Relaxed structures: Co3Si7

The amount of Ge in Co3Si7 was varied, by putting it in place of one Si atom (4-fold site) in cells of 40 and 20 atoms. In each cell the atoms and the lattice relaxed.

Co3Si7 (Im-3m), relaxed in PBEsol:
{"group": "Im-3m", "cell": {"a": 7.904}, "sites": [["Co", "12e", 0, 0, 0.3429], ["Si", "12d", 0, 0.25, 0.5], ["Si", "16f", 0.1656, 0.1656, 0.1656]]}

Co3Si7 (Im-3m), relaxed in r2SCAN+rVV10:
{"group": "Im-3m", "cell": {"a": 7.898}, "sites": [["Co", "12e", 0, 0, 0.3428], ["Si", "12d", 0, 0.25, 0.5], ["Si", "16f", 0.1656, 0.1656, 0.1656]]}

Co3Si7 (Im-3m), relaxed in B3LYP+SOC:
{"group": "Im-3m", "cell": {"a": 7.975}, "sites": [["Co", "12e", 0, 0, 0.3423], ["Si", "12d", 0, 0.25, 0.5], ["Si", "16f", 0.1659, 0.1659, 0.1659]]}

Ge substituting for Si (4-fold site) in Co3Si7 (Im-3m), 3.57% Ge, relaxed in HSE06:
{"group": "P-4m2", "cell": {"a": 7.872, "c": 7.899}, "sites": [["Co", "2g", 0, 0.5, 0.5932], ["Co", "2g", 0, 0.5, 0.9071], ["Co", "4j", 0, 0.1568, 0.2502], ["Co", "4k", 0.3414, 0.5, 0.2465], ["Ge", "1c", 0.5, 0.5, 0.5], ["Si", "1a", 0, 0, 0], ["Si", "1b", 0.5, 0.5, 0], ["Si", "1d", 0, 0, 0.5], ["Si", "4j", 0, 0.2502, 0.7489], ["Si", "4k", 0.2492, 0.5, 0.754], ["Si", "8l", 0.165, 0.3339, 0.0841], ["Si", "8l", 0.1654, 0.3343, 0.4151]]}

Ge substituting for Si (4-fold site) in Co3Si7 (Im-3m), 3.57% Ge, relaxed in PBEsol:
{"group": "P-4m2", "cell": {"a": 7.907, "c": 7.934}, "sites": [["Co", "2g", 0, 0.5, 0.5932], ["Co", "2g", 0, 0.5, 0.9074], ["Co", "4j", 0, 0.157, 0.2502], ["Co", "4k", 0.3414, 0.5, 0.2467], ["Ge", "1c", 0.5, 0.5, 0.5], ["Si", "1a", 0, 0, 0], ["Si", "1b", 0.5, 0.5, 0], ["Si", "1d", 0, 0, 0.5], ["Si", "4j", 0, 0.2502, 0.7492], ["Si", "4k", 0.2492, 0.5, 0.7539], ["Si", "8l", 0.165, 0.334, 0.0843], ["Si", "8l", 0.1652, 0.3343, 0.4151]]}

Ge substituting for Si (4-fold site) in Co3Si7 (Im-3m), 3.57% Ge, relaxed in r2SCAN:
{"group": "P-4m2", "cell": {"a": 7.914, "c": 7.941}, "sites": [["Co", "2g", 0, 0.5, 0.5933], ["Co", "2g", 0, 0.5, 0.9076], ["Co", "4j", 0, 0.157, 0.2502], ["Co", "4k", 0.3413, 0.5, 0.2467], ["Ge", "1c", 0.5, 0.5, 0.5], ["Si", "1a", 0, 0, 0], ["Si", "1b", 0.5, 0.5, 0], ["Si", "1d", 0, 0, 0.5], ["Si", "4j", 0, 0.2502, 0.749], ["Si", "4k", 0.2491, 0.5, 0.7546], ["Si", "8l", 0.165, 0.3339, 0.0843], ["Si", "8l", 0.1652, 0.3343, 0.4152]]}

Ge substituting for Si (4-fold site) in Co3Si7 (Im-3m), 3.57% Ge, relaxed in r2SCAN+rVV10:
{"group": "P-4m2", "cell": {"a": 7.902, "c": 7.929}, "sites": [["Co", "2g", 0, 0.5, 0.5932], ["Co", "2g", 0, 0.5, 0.9075], ["Co", "4j", 0, 0.157, 0.2502], ["Co", "4k", 0.3413, 0.5, 0.2467], ["Ge", "1c", 0.5, 0.5, 0.5], ["Si", "1a", 0, 0, 0], ["Si", "1b", 0.5, 0.5, 0], ["Si", "1d", 0, 0, 0.5], ["Si", "4j", 0, 0.2502, 0.749], ["Si", "4k", 0.2491, 0.5, 0.7544], ["Si", "8l", 0.165, 0.3339, 0.0843], ["Si", "8l", 0.1653, 0.3343, 0.4151]]}

Ge substituting for Si (4-fold site) in Co3Si7 (Im-3m), 3.57% Ge, relaxed in B3LYP+SOC:
{"group": "P-4m2", "cell": {"a": 7.98, "c": 8.01}, "sites": [["Co", "2g", 0, 0.5, 0.5927], ["Co", "2g", 0, 0.5, 0.9076], ["Co", "4j", 0, 0.1574, 0.2503], ["Co", "4k", 0.3406, 0.5, 0.246], ["Ge", "1c", 0.5, 0.5, 0.5], ["Si", "1a", 0, 0, 0], ["Si", "1b", 0.5, 0.5, 0], ["Si", "1d", 0, 0, 0.5], ["Si", "4j", 0, 0.2502, 0.7484], ["Si", "4k", 0.2491, 0.5, 0.7547], ["Si", "8l", 0.1652, 0.3335, 0.0838], ["Si", "8l", 0.1656, 0.334, 0.4154]]}

Ge substituting for Si (4-fold site) in Co3Si7 (Im-3m), 7.14% Ge, relaxed in HSE06:
{"group": "I-4m2", "cell": {"a": 7.877, "c": 7.931}, "sites": [["Co", "4e", 0, 0, 0.3432], ["Co", "8i", 0, 0.3417, 0.0038], ["Ge", "2d", 0, 0.5, 0.75], ["Si", "2c", 0, 0.5, 0.25], ["Si", "8i", 0, 0.249, 0.4948], ["Si", "16j", 0.1652, 0.1659, 0.8345]]}

Ge substituting for Si (4-fold site) in Co3Si7 (Im-3m), 7.14% Ge, relaxed in PBEsol:
{"group": "I-4m2", "cell": {"a": 7.911, "c": 7.965}, "sites": [["Co", "4e", 0, 0, 0.3431], ["Co", "8i", 0, 0.3417, 0.0034], ["Ge", "2d", 0, 0.5, 0.75], ["Si", "2c", 0, 0.5, 0.25], ["Si", "8i", 0, 0.249, 0.4952], ["Si", "16j", 0.1652, 0.1658, 0.8346]]}

Ge substituting for Si (4-fold site) in Co3Si7 (Im-3m), 7.14% Ge, relaxed in r2SCAN:
{"group": "I-4m2", "cell": {"a": 7.919, "c": 7.974}, "sites": [["Co", "4e", 0, 0, 0.343], ["Co", "8i", 0, 0.3416, 0.0036], ["Ge", "2d", 0, 0.5, 0.75], ["Si", "2c", 0, 0.5, 0.25], ["Si", "8i", 0, 0.2489, 0.4944], ["Si", "16j", 0.1652, 0.1658, 0.8346]]}

Ge substituting for Si (4-fold site) in Co3Si7 (Im-3m), 7.14% Ge, relaxed in r2SCAN+rVV10:
{"group": "I-4m2", "cell": {"a": 7.907, "c": 7.961}, "sites": [["Co", "4e", 0, 0, 0.343], ["Co", "8i", 0, 0.3417, 0.0035], ["Ge", "2d", 0, 0.5, 0.75], ["Si", "2c", 0, 0.5, 0.25], ["Si", "8i", 0, 0.249, 0.4946], ["Si", "16j", 0.1652, 0.1658, 0.8346]]}

Ge substituting for Si (4-fold site) in Co3Si7 (Im-3m), 7.14% Ge, relaxed in B3LYP+SOC:
{"group": "I-4m2", "cell": {"a": 7.985, "c": 8.046}, "sites": [["Co", "4e", 0, 0, 0.3427], ["Co", "8i", 0, 0.3409, 0.0043], ["Ge", "2d", 0, 0.5, 0.75], ["Si", "2c", 0, 0.5, 0.25], ["Si", "8i", 0, 0.2489, 0.4938], ["Si", "16j", 0.1653, 0.1662, 0.8342]]}
